Relaxed structures: P-3m1 CaCd2P2(0001) on P63/mmc WSe2(0001)

4 cells of CaCd2P2(0001) on 7 of WSe2(0001), with [2-1-10] along [5-4-10]; the film is strained by +2.0% and +2.0% in the plane and −1.3% along its normal. The learned potential PET-MAD placed the film on the substrate, for up to three pairs of terminations. DFT then relaxed up to 6 Å on each side of the interface, with the rest of the substrate held and the rest of the film rigid, and the same atoms of each slab alone.

The interface (16 Ca, 32 Cd, 32 P, 56 Se and 28 W atoms), relaxed in r2SCAN+rVV10:
164
Lattice="-1.6497 8.5719 0 -6.5986 -5.7146 0 0 0 64.8" pbc="T T F"
Se -6.592 -1.912 6.735
Se -3.293 -1.912 6.735
Se -4.942 0.946 6.735
Se -1.643 0.946 6.735
Se -6.592 3.803 6.735
Se -3.293 3.803 6.735
Se -1.643 6.66 6.735
W -6.595 -3.817 8.399
W -4.945 -0.959 8.399
W -1.646 -0.959 8.399
W -6.595 1.898 8.399
W -3.296 1.898 8.399
W -4.945 4.755 8.399
W -1.646 4.755 8.399
Se -6.595 -1.912 10.059
Se -3.296 -1.912 10.059
Se -4.945 0.945 10.059
Se -1.646 0.945 10.059
Se -6.595 3.803 10.059
Se -3.296 3.803 10.059
Se -1.646 6.66 10.059
Se -6.599 -3.81 13.375
Se -4.949 -0.952 13.375
Se -1.65 -0.952 13.375
Se -6.599 1.905 13.375
Se -3.299 1.905 13.375
Se -4.949 4.762 13.375
Se -1.65 4.762 13.375
W -6.599 -1.905 15.041
W -3.299 -1.905 15.041
W -4.949 0.952 15.041
W -1.65 0.952 15.041
W -6.599 3.81 15.041
W -3.299 3.81 15.041
W -1.65 6.667 15.041
Se -6.599 -3.81 16.708
Se -4.949 -0.952 16.708
Se -1.65 -0.952 16.708
Se -6.599 1.905 16.708
Se -3.299 1.905 16.708
Se -4.949 4.762 16.708
Se -1.65 4.762 16.708
Se -6.599 -1.905 19.917
Se -3.299 -1.905 19.917
Se -4.949 0.952 19.917
Se -1.65 0.952 19.917
Se -6.599 3.81 19.917
Se -3.299 3.81 19.917
Se -1.65 6.667 19.917
W -6.599 -3.81 21.583
W -4.949 -0.952 21.583
W -1.65 -0.952 21.583
W -6.599 1.905 21.583
W -3.299 1.905 21.583
W -4.949 4.762 21.583
W -1.65 4.762 21.583
Se -6.599 -1.905 23.249
Se -3.299 -1.905 23.249
Se -4.949 0.952 23.249
Se -1.65 0.952 23.249
Se -6.599 3.81 23.249
Se -3.299 3.81 23.249
Se -1.65 6.667 23.249
Se -6.605 -3.796 26.494
Se -4.955 -0.946 26.499
Se -1.654 -0.948 26.491
Se -6.607 1.915 26.5
Se -3.313 1.911 26.492
Se -4.957 4.769 26.508
Se -1.659 4.769 26.5
W -6.607 -1.895 28.165
W -3.301 -1.892 28.166
W -4.959 0.956 28.164
W -1.659 0.959 28.151
W -6.615 3.819 28.169
W -3.304 3.808 28.167
W -1.656 6.674 28.163
Se -6.62 -3.797 29.828
Se -4.951 -0.946 29.837
Se -1.649 -0.936 29.825
Se -6.609 1.916 29.838
Se -3.307 1.899 29.826
Se -4.955 4.77 29.827
Se -1.661 4.769 29.838
Cd -4.851 4.767 32.816
Cd -4.021 0.485 32.877
Cd -0.725 3.331 32.875
Cd -1.553 7.626 32.877
P -6.501 -0.001 33.425
P -5.668 -4.292 33.463
P -2.386 -1.432 33.46
P -3.2 2.87 33.46
Ca -4.844 -1.907 35.177
Ca -1.549 0.959 35.181
Ca -5.67 2.397 35.177
Ca -2.384 5.243 35.178
P -4.024 0.487 36.834
P -0.723 3.345 36.835
P -4.848 4.773 36.842
P -1.548 7.629 36.835
Cd -5.674 -4.28 37.659
Cd -2.375 -1.422 37.659
Cd -6.499 0.006 37.659
Cd -3.2 2.863 37.659
Cd -4.024 0.483 39.583
Cd -0.725 3.341 39.583
Cd -4.849 4.769 39.583
Cd -1.549 7.627 39.583
P -5.673 -4.279 40.419
P -2.374 -1.421 40.419
P -6.498 0.007 40.419
P -3.199 2.864 40.419
Ca -4.849 -1.898 42.081
Ca -1.55 0.959 42.081
Ca -5.674 2.388 42.081
Ca -2.374 5.245 42.081
P -4.025 0.484 43.742
P -0.725 3.341 43.742
P -4.849 4.77 43.742
P -1.55 7.627 43.742
Cd -5.674 -4.28 44.577
Cd -2.375 -1.422 44.577
Cd -6.499 0.006 44.577
Cd -3.2 2.863 44.577
Cd -4.024 0.483 46.501
Cd -0.725 3.341 46.501
Cd -4.849 4.769 46.501
Cd -1.549 7.627 46.501
P -5.673 -4.279 47.337
P -2.374 -1.421 47.337
P -6.498 0.007 47.337
P -3.199 2.864 47.337
Ca -4.849 -1.898 48.999
Ca -1.55 0.959 48.999
Ca -5.674 2.388 48.999
Ca -2.374 5.245 48.999
P -4.025 0.484 50.66
P -0.725 3.341 50.66
P -4.849 4.77 50.66
P -1.55 7.627 50.66
Cd -5.674 -4.28 51.494
Cd -2.375 -1.422 51.494
Cd -6.499 0.006 51.494
Cd -3.2 2.863 51.494
Cd -4.024 0.483 53.418
Cd -0.725 3.341 53.418
Cd -4.849 4.769 53.418
Cd -1.549 7.627 53.418
P -5.672 -4.278 54.233
P -2.373 -1.421 54.233
P -6.497 0.008 54.233
P -3.198 2.865 54.233
Ca -4.847 -1.896 55.868
Ca -1.548 0.961 55.868
Ca -5.672 2.39 55.868
Ca -2.373 5.247 55.868
P -4.026 0.486 57.636
P -0.727 3.344 57.636
P -4.851 4.772 57.636
P -1.551 7.63 57.636
Cd -5.675 -4.275 58.127
Cd -2.376 -1.418 58.127
Cd -6.5 0.011 58.127
Cd -3.2 2.868 58.127

The strained slab of P-3m1 CaCd2P2(0001) alone (16 Ca, 32 Cd and 32 P atoms), relaxed in r2SCAN+rVV10:
80
Lattice="-1.6497 8.5719 0 -6.5986 -5.7146 0 0 0 38.4" pbc="T T F"
Cd -4.024 0.482 6.58
Cd -0.725 3.339 6.58
Cd -4.849 4.768 6.58
Cd -1.549 7.625 6.58
P -5.675 -4.285 7.094
P -2.376 -1.427 7.094
P -6.5 0.001 7.094
P -3.201 2.858 7.094
Ca -4.847 -1.898 8.848
Ca -1.548 0.959 8.848
Ca -5.672 2.388 8.848
Ca -2.373 5.245 8.848
P -4.02 0.488 10.5
P -0.721 3.345 10.5
P -4.845 4.774 10.5
P -1.545 7.631 10.5
Cd -5.671 -4.279 11.321
Cd -2.372 -1.421 11.321
Cd -6.496 0.007 11.321
Cd -3.196 2.864 11.321
Cd -4.021 0.484 13.245
Cd -0.721 3.342 13.245
Cd -4.846 4.77 13.245
Cd -1.546 7.628 13.245
P -5.67 -4.278 14.081
P -2.37 -1.421 14.081
P -6.495 0.008 14.081
P -3.195 2.865 14.081
Ca -4.846 -1.897 15.743
Ca -1.546 0.96 15.743
Ca -5.671 2.389 15.743
Ca -2.371 5.246 15.743
P -4.021 0.485 17.404
P -0.722 3.342 17.404
P -4.846 4.771 17.404
P -1.547 7.628 17.404
Cd -5.671 -4.279 18.239
Cd -2.372 -1.421 18.239
Cd -6.496 0.007 18.239
Cd -3.196 2.864 18.239
Cd -4.021 0.484 20.163
Cd -0.721 3.342 20.163
Cd -4.846 4.77 20.163
Cd -1.546 7.628 20.163
P -5.67 -4.278 20.999
P -2.37 -1.421 20.999
P -6.495 0.008 20.999
P -3.195 2.865 20.999
Ca -4.846 -1.897 22.661
Ca -1.546 0.96 22.661
Ca -5.671 2.389 22.661
Ca -2.371 5.246 22.661
P -4.021 0.485 24.322
P -0.722 3.342 24.322
P -4.846 4.771 24.322
P -1.547 7.628 24.322
Cd -5.671 -4.279 25.156
Cd -2.372 -1.421 25.156
Cd -6.496 0.007 25.156
Cd -3.196 2.864 25.156
Cd -4.021 0.484 27.08
Cd -0.721 3.342 27.08
Cd -4.846 4.77 27.08
Cd -1.546 7.628 27.08
P -5.669 -4.277 27.895
P -2.37 -1.42 27.895
P -6.494 0.008 27.895
P -3.195 2.866 27.895
Ca -4.844 -1.895 29.53
Ca -1.544 0.962 29.53
Ca -5.669 2.391 29.53
Ca -2.369 5.248 29.53
P -4.023 0.487 31.298
P -0.723 3.345 31.298
P -4.848 4.773 31.298
P -1.548 7.631 31.298
Cd -5.672 -4.274 31.789
Cd -2.372 -1.417 31.789
Cd -6.496 0.012 31.789
Cd -3.197 2.869 31.789
